Relaxed point defects in Zr2ON2 (C2/m)

Each is one defect in a periodic cell, named by the atoms that it adds and removes. Nearby atoms may have rearranged, and its site needn't be the most stable one. Unless it was free, the lattice is the bulk crystal's, which may come from another functional.

Zr in place of one N atom (N29O15Zr31, charge -1), loosely relaxed in r2SCAN:
75
Lattice="5.353 1.648 8.105 1.4864 6.592 -8.0986 -6.8394 8.24 -0.0064" pbc="T T T"
Zr -3.17 11.329 -7.217
Zr 0.707 8.296 -6.503
N -3.993 13.176 -5.807
N 0.527 6.594 -5.323
N 0.483 9.954 -5.333
O -1.916 8.22 -5.03
O -1.985 11.531 -4.965
Zr 2.584 6.643 -4.258
Zr -4.22 11.571 -4.283
Zr -1.017 6.59 -3.862
Zr -1.077 9.895 -3.878
Zr -1.056 13.201 -3.658
O -3.358 9.879 -3.159
O 3.463 8.276 -3.069
O -3.352 13.21 -3.074
N 1.021 3.32 -2.812
N 1.021 6.591 -2.81
N 0.953 9.885 -2.818
N -1.288 4.936 -2.315
N -1.332 8.219 -2.268
N -1.345 11.52 -2.255
N -1.227 14.876 -2.234
Zr 0.747 4.969 -1.581
Zr 0.719 8.222 -1.585
Zr -6.122 9.963 -1.598
Zr 0.684 11.489 -1.574
Zr -2.367 6.553 -1.167
Zr 4.375 8.249 -1.107
Zr -2.383 9.933 -1.116
Zr -2.493 13.202 -1.033
N -4.344 9.956 -0.396
N 2.388 11.328 -0.398
N 2.415 4.983 -0.3
N 2.401 8.219 -0.295
N -4.321 6.688 -0.233
O -0.047 6.586 -0.105
O -0.233 9.828 -0.081
O 0.015 3.292 -0.019
O -6.757 8.266 -0.007
O 0.119 13.176 0.017
N 4.47 6.606 0.311
N 4.466 9.852 0.288
N -2.404 11.586 0.308
N -2.497 4.898 0.359
Zr -4.85 8.468 0.943
Zr 2.471 3.328 1.101
Zr 2.527 6.587 1.108
Zr 2.547 9.826 1.092
Zr -0.643 4.918 1.456
Zr -0.581 8.29 1.459
Zr 6.142 6.585 1.586
Zr -0.775 11.522 1.599
Zr -3.011 6.653 1.68
N 1.276 1.76 2.294
N 1.359 4.974 2.28
N 1.348 8.215 2.294
N 1.291 11.467 2.262
N -1.04 6.618 2.711
N -0.991 9.833 2.758
N -0.958 13.184 2.79
O 3.46 3.297 3.074
O 3.442 6.611 3.077
O -3.495 8.276 3.188
Zr 1.024 6.572 3.807
Zr 1.037 3.328 3.852
Zr 1.073 9.875 3.852
Zr 4.284 4.967 4.257
Zr -2.528 9.887 4.252
O 1.995 4.967 4.974
O 1.864 8.225 5.005
N -0.501 6.572 5.327
N -0.484 9.933 5.298
N 4.059 3.306 5.804
Zr -0.63 8.269 6.538
Zr 2.904 4.967 7.03

Zr in place of one N atom (N29O15Zr31, charge +2, atomic moments summing to 0.8 μB), relaxed in r2SCAN:
75
Lattice="5.353 1.648 8.105 1.4864 6.592 -8.0986 -6.8394 8.24 -0.0064" pbc="T T T"
Zr -2.901 11.52 -7.04
Zr 0.897 8.356 -6.594
N -4.156 13.177 -5.88
N 0.559 6.716 -5.328
N 0.578 9.935 -5.305
O -1.971 8.221 -4.969
O -1.978 11.46 -5.004
Zr 2.544 6.612 -4.482
Zr -4.294 11.529 -4.273
Zr -1.001 6.622 -3.866
Zr -0.967 9.827 -3.905
Zr -1.151 13.111 -3.941
O -3.296 13.226 -3.229
O 3.6 8.229 -3.126
O -3.788 9.81 -2.949
N 1.011 3.422 -2.803
N 1.021 9.802 -2.783
N 1.164 6.593 -2.689
N -1.316 4.992 -2.387
N -1.311 8.202 -2.341
N -1.331 11.35 -2.314
Zr 3.164 6.583 -1.719
Zr -5.921 9.849 -1.732
Zr 0.816 11.515 -1.62
Zr 0.648 4.908 -1.459
Zr 0.66 8.284 -1.46
Zr -2.594 6.576 -1.18
Zr -2.534 9.789 -1.136
Zr 4.74 8.633 -0.933
Zr -2.099 12.793 -0.882
N 2.59 4.995 -0.36
N -4.567 6.578 -0.368
N 2.602 8.19 -0.349
N -4.44 9.869 -0.297
N 2.389 11.564 -0.278
N 4.943 6.604 -0.213
O -0.034 0.307 -0.116
O -0.068 12.885 -0.049
O 0.211 3.428 0.113
O 0.135 6.591 0.097
O 0.179 9.794 0.067
N -2.422 5.017 0.25
N -2.427 8.156 0.227
N 4.463 10.139 0.399
N -2.392 11.281 0.418
Zr -4.368 8.245 0.983
Zr 2.421 3.351 1.059
Zr 2.451 9.85 1.073
Zr 2.376 6.598 1.225
Zr -0.707 4.972 1.533
Zr -0.735 8.216 1.517
Zr -0.599 11.445 1.554
Zr 5.912 6.587 1.669
N 1.399 1.687 2.278
N 1.304 8.187 2.32
N 1.371 11.487 2.335
N 1.332 5.026 2.362
N -1.052 6.594 2.757
O 3.863 6.624 2.774
N -0.964 9.831 2.775
N -0.915 13.078 2.782
O 3.378 3.397 3.147
O -3.428 8.227 3.103
Zr 1.117 3.351 3.865
Zr 0.822 6.618 3.907
Zr 1.024 9.814 3.855
Zr -2.607 9.953 4.118
Zr 4.386 4.991 4.238
O 1.933 8.181 4.952
O 1.759 5.048 5.112
N -0.666 9.722 5.309
N -0.752 6.672 5.352
N 4.118 3.462 5.778
Zr -1.036 8.249 6.705
Zr 2.816 5.055 6.982

Zr in place of one N atom (N29O15Zr31, charge +4, atomic moments summing to 0.8 μB), loosely relaxed in r2SCAN:
75
Lattice="5.353 1.648 8.105 1.4864 6.592 -8.0986 -6.8394 8.24 -0.0064" pbc="T T T"
Zr -2.888 11.5 -7.048
Zr 0.942 8.347 -6.587
N -4.119 13.164 -5.802
N 0.639 6.683 -5.344
N 0.6 9.928 -5.305
O -1.937 8.174 -4.971
O -1.958 11.393 -5.047
Zr 2.599 6.607 -4.45
Zr -4.311 11.477 -4.301
Zr -1.188 13.01 -4.048
Zr -0.921 6.621 -3.907
Zr -0.929 9.769 -3.901
O -3.11 13.328 -3.086
O 3.805 8.087 -3.016
O -3.927 9.759 -2.885
N 1.022 3.458 -2.813
N 1.022 9.734 -2.782
N 1.188 6.584 -2.665
N -1.353 5.011 -2.464
N -1.333 8.151 -2.345
N -1.34 11.264 -2.345
Zr -5.913 9.899 -1.713
Zr 3.076 6.602 -1.6
Zr 0.9 11.481 -1.644
Zr 0.595 4.907 -1.442
Zr 0.615 8.284 -1.427
Zr -2.613 6.581 -1.221
Zr -2.556 9.776 -1.157
Zr 4.836 8.681 -0.993
Zr -2.036 12.759 -1
N -1.613 14.842 -0.637
N 2.613 5.03 -0.31
N -4.574 6.577 -0.304
N 2.651 8.174 -0.28
N -4.445 9.884 -0.262
N 2.386 11.526 -0.206
O 0.019 0.328 -0.053
O -0.01 12.868 -0.048
O 0.266 3.418 0.12
O 0.143 6.585 0.116
O 0.197 9.796 0.068
N -2.411 5.013 0.21
N -2.435 8.155 0.207
N 4.505 10.122 0.396
N -2.376 11.318 0.375
Zr -4.352 8.256 0.996
Zr 2.45 3.373 1.056
Zr 2.5 9.828 1.137
Zr 2.279 6.61 1.332
Zr -0.722 4.956 1.514
Zr -0.759 8.22 1.491
Zr -0.557 11.444 1.486
Zr 5.992 6.597 1.602
N 1.449 1.708 2.374
N 1.308 5.033 2.426
N 1.272 8.2 2.368
N 1.358 11.459 2.411
N -1.083 6.59 2.711
O 3.943 6.639 2.653
N -0.99 9.85 2.73
N -0.868 13.102 2.726
O 3.393 3.489 3.128
O -3.394 8.215 3.096
Zr 1.073 3.404 3.858
Zr 0.686 6.644 3.938
Zr 0.906 9.792 3.868
Zr -2.655 10.043 3.987
Zr 4.455 5.051 4.191
O 1.66 8.201 5.084
O 1.441 5.097 5.274
N -0.976 6.684 5.347
N -0.941 9.769 5.315
N 4.064 3.579 5.766
Zr -0.963 8.245 6.705
Zr 2.776 5.054 6.965

Zr in place of one N atom (N29O15Zr31, charge +6, atomic moments summing to 0.5 μB), loosely relaxed in r2SCAN:
75
Lattice="5.353 1.648 8.105 1.4864 6.592 -8.0986 -6.8394 8.24 -0.0064" pbc="T T T"
Zr 0.57 8.291 -6.433
N -3.973 13.157 -5.812
N 0.635 6.536 -5.331
N 0.521 10.027 -5.338
O -1.571 8.22 -5.163
O -1.958 11.639 -4.894
Zr -4.237 11.565 -4.253
Zr 2.61 6.595 -4.216
Zr -0.912 6.575 -3.944
Zr -1.058 9.915 -3.929
Zr -0.968 13.23 -3.563
O -3.328 9.892 -3.196
O 3.475 8.251 -3.12
O -3.417 13.225 -3.029
N 0.991 3.346 -2.817
N 1.006 6.613 -2.805
N 0.913 9.835 -2.828
N -1.333 4.985 -2.302
N -1.394 8.19 -2.294
N -1.34 11.539 -2.27
N -1.166 14.869 -2.283
Zr 0.652 1.756 -1.587
Zr 0.756 4.971 -1.592
Zr 0.689 8.201 -1.564
Zr 0.667 11.418 -1.579
Zr -2.376 6.533 -1.239
Zr -2.4 9.968 -1.171
Zr 4.352 8.244 -1.125
Zr -2.547 13.212 -1.041
N -4.351 9.936 -0.358
N 2.409 11.365 -0.392
N 2.356 4.977 -0.205
N -4.277 6.774 -0.165
N 2.358 8.222 -0.235
O -0.138 3.349 -0.084
O -0.156 6.637 -0.106
O -0.273 9.804 -0.095
O -6.777 8.316 -0.024
O 0.146 13.194 -0.01
N 4.464 9.856 0.216
N -2.395 11.582 0.249
N 4.473 6.615 0.266
N -2.53 4.988 0.425
Zr 2.02 12.899 0.821
Zr -4.989 8.499 0.901
Zr 2.543 3.315 1.113
Zr 2.578 6.6 1.131
Zr 2.578 9.839 1.093
Zr -0.525 4.897 1.403
Zr -0.422 8.264 1.484
Zr 6.14 6.533 1.553
Zr -0.858 11.476 1.631
Zr -3.108 6.537 1.817
N 1.245 1.749 2.307
N 1.315 11.476 2.252
N 1.358 4.985 2.382
N 1.399 8.237 2.416
N -1.143 6.629 2.621
N -0.956 9.775 2.767
N -0.923 13.177 2.784
O 3.605 3.288 2.984
O 3.501 6.627 3.12
O -3.466 8.204 3.101
Zr 1.03 3.328 3.876
Zr 1.107 6.549 3.912
Zr 1.013 9.901 3.902
Zr 4.303 4.931 4.221
Zr -2.521 9.885 4.237
O 1.995 4.941 5.005
O 1.602 8.235 5.199
N -0.496 6.495 5.305
N -0.522 9.997 5.293
N 4.041 3.323 5.747
Zr -0.495 8.288 6.444
Zr 2.946 4.956 7.032

Zr in place of one N atom (N29O15Zr31, charge +8, atomic moments summing to 0.7 μB), loosely relaxed in r2SCAN:
75
Lattice="5.353 1.648 8.105 1.4864 6.592 -8.0986 -6.8394 8.24 -0.0064" pbc="T T T"
Zr 0.543 8.326 -6.439
N -3.965 13.147 -5.836
N 0.67 6.543 -5.366
N 0.497 10.078 -5.365
O -1.516 8.226 -5.183
O -1.986 11.629 -4.899
Zr 2.595 6.602 -4.183
Zr -4.251 11.571 -4.239
Zr -0.877 6.566 -4.014
Zr -1.058 9.928 -3.948
Zr -0.951 13.248 -3.543
O -3.334 9.904 -3.205
O 3.456 8.254 -3.12
O -3.441 13.235 -3.037
N 0.997 3.323 -2.799
N 0.984 6.611 -2.807
N 0.886 9.839 -2.838
N -1.338 4.955 -2.329
N -1.417 8.204 -2.309
N -1.354 11.559 -2.277
N -1.151 14.87 -2.283
Zr 0.649 1.736 -1.561
Zr 0.753 4.95 -1.604
Zr 0.673 8.208 -1.568
Zr 0.658 11.42 -1.569
Zr -2.273 6.518 -1.314
Zr -2.406 10.007 -1.216
Zr 4.34 8.232 -1.135
Zr -2.577 13.223 -1.048
N 2.398 11.352 -0.391
N -4.328 9.888 -0.319
N 2.321 4.985 -0.194
N 2.32 8.211 -0.215
O -0.178 3.363 -0.088
O -0.296 6.697 -0.128
N -4.051 6.845 -0.093
O -0.359 9.777 -0.102
O -6.751 8.252 -0.045
O 0.182 13.227 -0.023
N 4.462 9.843 0.195
N -2.402 11.605 0.231
N 4.469 6.613 0.253
N -2.595 5.009 0.406
Zr 1.985 12.852 0.878
Zr -5.037 8.509 0.979
Zr 2.549 3.308 1.115
Zr 2.603 6.596 1.146
Zr 2.59 9.832 1.093
Zr -0.488 4.926 1.399
Zr 6.143 6.519 1.533
Zr -0.337 8.268 1.512
Zr -0.9 11.452 1.643
Zr -3.115 6.527 1.88
N 1.228 1.781 2.304
N 1.306 11.447 2.252
N 1.347 4.992 2.383
N 1.439 8.242 2.453
N -1.142 6.659 2.609
N -0.939 9.752 2.783
N -0.899 13.17 2.782
O 3.649 3.28 2.959
O 3.529 6.606 3.116
O -3.471 8.229 3.074
Zr 1.01 3.333 3.886
Zr 1.021 9.903 3.935
Zr 1.129 6.552 3.953
Zr 4.333 4.911 4.208
Zr -2.512 9.882 4.239
O 1.988 4.919 4.998
O 1.575 8.225 5.236
N -0.492 6.494 5.315
N -0.517 9.986 5.315
N 4.042 3.308 5.744
Zr -0.47 8.29 6.456
Zr 2.921 4.918 6.988

O in place of one N atom (N59O31Zr60, charge +1), loosely relaxed in r2SCAN:
150
Lattice="-5.353 8.24 -8.105 -5.353 -8.24 -8.105 -13.6787 0 -0.0128" pbc="T T T"
O -24.27 0.001 -16.159
O -19.956 0.001 -15.918
Zr -21.997 0.002 -15.143
Zr -18.217 0.002 -14.643
N -9.41 -1.641 -13.88
N -16.254 0.001 -13.891
N -9.41 1.642 -13.88
N -18.542 -1.639 -13.446
N -11.696 0.003 -13.417
N -18.542 1.646 -13.446
O -20.981 0.001 -13.174
O -14.136 -1.643 -13.125
O -14.137 1.645 -13.125
Zr -9.635 -3.301 -12.36
Zr -16.474 -1.651 -12.36
Zr -16.474 1.654 -12.36
Zr -9.636 3.303 -12.36
Zr -9.641 0.002 -12.337
Zr -13.261 -3.288 -11.955
Zr -20.107 -1.648 -11.974
Zr -20.107 1.649 -11.974
Zr -13.261 3.29 -11.956
Zr -13.255 0.001 -11.946
O -8.755 -4.951 -11.19
O -15.589 -3.29 -11.202
O -8.752 -1.65 -11.196
O -15.589 0.001 -11.206
O -8.753 1.651 -11.196
O -15.588 3.291 -11.201
O -8.756 4.952 -11.189
N -18.034 -4.948 -10.893
N -11.202 -3.302 -10.887
N -18.042 -1.652 -10.904
N -11.199 -0.001 -10.875
N -18.042 1.649 -10.904
N -11.203 3.299 -10.887
N -18.033 4.945 -10.892
N -20.332 0.001 -10.462
N -13.501 -4.95 -10.428
N -20.328 -3.301 -10.448
N -13.488 -1.647 -10.433
N -13.488 1.649 -10.433
N -20.328 3.303 -10.449
N -13.501 4.952 -10.429
Zr -18.3 -6.589 -9.668
Zr -11.477 -4.945 -9.671
Zr -18.317 -3.295 -9.676
Zr -11.478 -1.652 -9.658
Zr -18.32 -0.001 -9.683
Zr -11.478 1.65 -9.658
Zr -18.317 3.292 -9.676
Zr -11.477 4.944 -9.671
Zr -18.3 6.587 -9.667
Zr -14.627 -6.564 -9.204
Zr -7.823 -4.951 -9.178
Zr -14.663 -3.288 -9.174
Zr -7.818 -1.653 -9.171
Zr -14.666 0 -9.172
Zr -7.818 1.653 -9.171
Zr -14.663 3.287 -9.174
Zr -7.824 4.951 -9.178
Zr -14.625 6.563 -9.204
N -16.579 -6.607 -8.388
N -9.789 -4.967 -8.378
N -16.622 -3.291 -8.388
N -9.78 -1.653 -8.379
N -16.628 0.001 -8.391
N -9.78 1.656 -8.379
N -16.622 3.294 -8.388
N -9.789 4.97 -8.377
N -16.578 6.61 -8.388
O -12.286 -6.619 -8.142
O -19.01 -4.956 -8.111
O -12.183 -3.302 -8.105
O -5.363 -1.648 -8.114
O -12.182 0.001 -8.099
O -5.364 1.65 -8.114
O -12.183 3.303 -8.105
O -19.006 4.957 -8.109
O -12.291 6.619 -8.144
N -7.747 -6.611 -7.842
N -14.6 -4.939 -7.839
N -7.765 -3.31 -7.837
N -14.598 -1.645 -7.832
N -7.765 0 -7.837
N -14.598 1.645 -7.832
N -7.764 3.311 -7.837
N -14.6 4.939 -7.839
N -7.746 6.611 -7.842
Zr -16.56 -4.942 -7.052
Zr -16.56 4.946 -7.053
Zr -9.688 -6.591 -7.025
Zr -9.725 -3.301 -7.045
Zr -16.559 -1.644 -7.046
Zr -9.725 0.002 -7.049
Zr -16.559 1.648 -7.047
Zr -9.725 3.305 -7.045
Zr -9.686 6.594 -7.024
Zr -12.91 -4.933 -6.551
Zr -6.064 -3.297 -6.554
Zr -6.064 0.002 -6.559
Zr -6.064 3.303 -6.554
Zr -12.911 4.939 -6.551
Zr -6.067 -6.59 -6.536
Zr -12.902 -1.642 -6.548
Zr -12.902 1.647 -6.547
Zr -6.067 6.596 -6.535
N -10.895 -4.951 -5.784
N -4.058 -3.295 -5.775
N -10.889 -1.648 -5.773
N -4.059 0.001 -5.777
N -10.889 1.65 -5.773
N -4.057 3.296 -5.775
N -10.896 4.952 -5.784
N -6.343 -4.939 -5.321
N -13.181 -3.292 -5.327
N -6.35 -1.647 -5.337
N -13.175 0.003 -5.322
N -6.35 1.652 -5.338
N -13.181 3.299 -5.327
N -6.343 4.946 -5.32
O -15.632 -4.939 -5.033
O -8.787 -3.299 -5.018
O -15.632 -1.644 -5.021
O -8.791 0.002 -5.007
O -15.632 1.645 -5.021
O -8.787 3.302 -5.018
O -15.632 4.941 -5.033
Zr -11.12 -3.298 -4.26
Zr -4.29 -1.647 -4.262
Zr -11.117 0.002 -4.255
Zr -4.289 1.649 -4.262
Zr -11.121 3.3 -4.261
Zr -14.746 -3.292 -3.861
Zr -7.911 -1.65 -3.876
Zr -14.738 0 -3.856
Zr -7.91 1.651 -3.877
Zr -14.746 3.293 -3.861
O -10.226 -1.66 -3.084
O -3.414 0 -3.089
O -10.228 1.663 -3.083
N -5.863 -1.65 -2.796
N -12.672 -0.002 -2.78
N -5.862 1.648 -2.796
N -14.965 -1.639 -2.331
N -8.162 0.002 -2.296
N -14.965 1.64 -2.331
Zr -6.137 0 -1.573
Zr -2.51 0 -1.097
N -4.455 0 -0.265

N in place of one O atom (N61O29Zr60, charge -1), relaxed in r2SCAN:
150
Lattice="-5.353 8.24 -8.105 -5.353 -8.24 -8.105 -13.6787 0 -0.0128" pbc="T T T"
N -19.972 0.001 -15.949
Zr -21.982 0.002 -15.194
Zr -18.28 0.002 -14.661
N -9.396 -1.655 -13.872
N -16.264 0 -13.885
N -9.397 1.656 -13.873
N -18.545 -1.647 -13.439
N -11.696 0.002 -13.423
N -18.544 1.652 -13.439
O -14.159 -1.644 -13.121
O -20.993 0.001 -13.132
O -14.157 1.645 -13.122
Zr -9.644 -3.295 -12.371
Zr -16.482 -1.647 -12.369
Zr -9.623 0.001 -12.358
Zr -16.482 1.649 -12.369
Zr -9.645 3.295 -12.372
Zr -13.254 -3.294 -11.972
Zr -20.108 -1.648 -11.969
Zr -13.263 -0.001 -11.962
Zr -20.108 1.648 -11.968
Zr -13.254 3.293 -11.972
O -8.759 -4.939 -11.194
O -15.593 -3.296 -11.199
O -8.754 -1.649 -11.186
O -15.596 0 -11.198
O -8.754 1.65 -11.187
O -15.592 3.296 -11.199
O -8.76 4.939 -11.195
N -18.045 -4.945 -10.898
N -11.199 -3.294 -10.888
N -18.044 -1.65 -10.899
N -11.194 -0.002 -10.89
N -18.044 1.647 -10.899
N -11.2 3.29 -10.888
N -18.045 4.941 -10.898
N -13.486 -4.941 -10.443
N -20.332 -3.294 -10.443
N -13.487 -1.645 -10.441
N -20.332 0 -10.445
N -13.487 1.645 -10.441
N -20.332 3.296 -10.443
N -13.486 4.942 -10.444
Zr -11.478 -4.942 -9.672
Zr -18.319 -3.312 -9.677
Zr -11.476 -1.647 -9.669
Zr -18.321 -0.002 -9.677
Zr -11.476 1.645 -9.669
Zr -18.319 3.309 -9.677
Zr -11.479 4.939 -9.673
Zr -18.342 -6.631 -9.639
Zr -18.339 6.63 -9.642
Zr -14.655 -6.592 -9.177
Zr -7.832 -4.94 -9.169
Zr -14.66 -3.294 -9.185
Zr -7.82 -1.649 -9.169
Zr -14.663 -0.001 -9.182
Zr -7.82 1.648 -9.169
Zr -14.66 3.293 -9.184
Zr -7.836 4.939 -9.172
Zr -14.655 6.591 -9.177
N -16.609 -6.561 -8.406
N -9.794 -4.935 -8.381
N -16.619 -3.294 -8.393
N -9.784 -1.644 -8.38
N -16.623 0.001 -8.393
N -9.784 1.646 -8.38
N -16.618 3.294 -8.394
N -9.796 4.937 -8.381
N -16.609 6.565 -8.405
O -12.192 -6.596 -8.111
O -5.36 -4.924 -8.109
O -12.192 -3.289 -8.111
O -5.353 -1.638 -8.105
O -12.193 0 -8.111
O -5.353 1.64 -8.105
O -12.194 3.29 -8.112
O -19.028 4.926 -8.115
O -12.193 6.597 -8.111
N -7.777 -6.563 -7.816
N -14.589 -4.936 -7.841
N -7.768 -3.292 -7.829
N -14.602 -1.646 -7.842
N -7.763 0 -7.829
N -14.602 1.645 -7.842
N -7.767 3.294 -7.83
N -14.591 4.937 -7.842
N -7.777 6.562 -7.816
Zr -16.549 -4.939 -7.051
Zr -16.566 -1.647 -7.054
Zr -16.565 1.65 -7.054
Zr -16.553 4.941 -7.053
Zr -9.731 -6.59 -7.045
Zr -9.726 -3.292 -7.038
Zr -9.722 0.002 -7.04
Zr -9.726 3.295 -7.038
Zr -9.731 6.593 -7.045
Zr -6.047 -6.63 -6.581
Zr -12.91 -1.644 -6.554
Zr -12.91 1.648 -6.554
Zr -12.908 4.943 -6.55
Zr -6.044 6.631 -6.584
Zr -12.906 -4.938 -6.55
Zr -6.067 -3.308 -6.546
Zr -6.064 0.002 -6.546
Zr -6.067 3.312 -6.545
N -10.899 -4.941 -5.779
N -4.054 -3.296 -5.78
N -10.899 -1.644 -5.781
N -4.053 0 -5.778
N -10.899 1.645 -5.782
N -4.054 3.295 -5.779
N -10.9 4.941 -5.779
N -6.341 -4.94 -5.325
N -13.186 -3.29 -5.334
N -6.341 -1.646 -5.324
N -13.192 0.003 -5.333
N -6.342 1.651 -5.323
N -13.187 3.295 -5.335
N -6.34 4.945 -5.324
O -15.626 -4.938 -5.028
O -8.794 -3.295 -5.023
O -15.632 -1.649 -5.036
O -8.79 0.001 -5.025
O -15.632 1.65 -5.036
O -8.793 3.296 -5.024
O -15.626 4.939 -5.029
Zr -11.131 -3.292 -4.251
Zr -4.277 -1.647 -4.254
Zr -11.123 0.001 -4.261
Zr -4.277 1.649 -4.253
Zr -11.132 3.295 -4.251
Zr -14.741 -3.295 -3.851
Zr -7.904 -1.648 -3.854
Zr -14.763 0 -3.865
Zr -7.904 1.648 -3.854
Zr -14.742 3.295 -3.852
O -10.229 -1.644 -3.1
O -3.392 0 -3.091
O -10.227 1.645 -3.102
N -5.841 -1.652 -2.784
N -12.689 -0.001 -2.799
N -5.841 1.648 -2.783
N -14.989 -1.656 -2.35
N -14.99 1.656 -2.351
N -8.122 0.001 -2.337
Zr -6.104 -0.001 -1.562
Zr -2.401 -0.001 -1.027
N -4.413 0 -0.273
N -0.003 0.001 -0.001
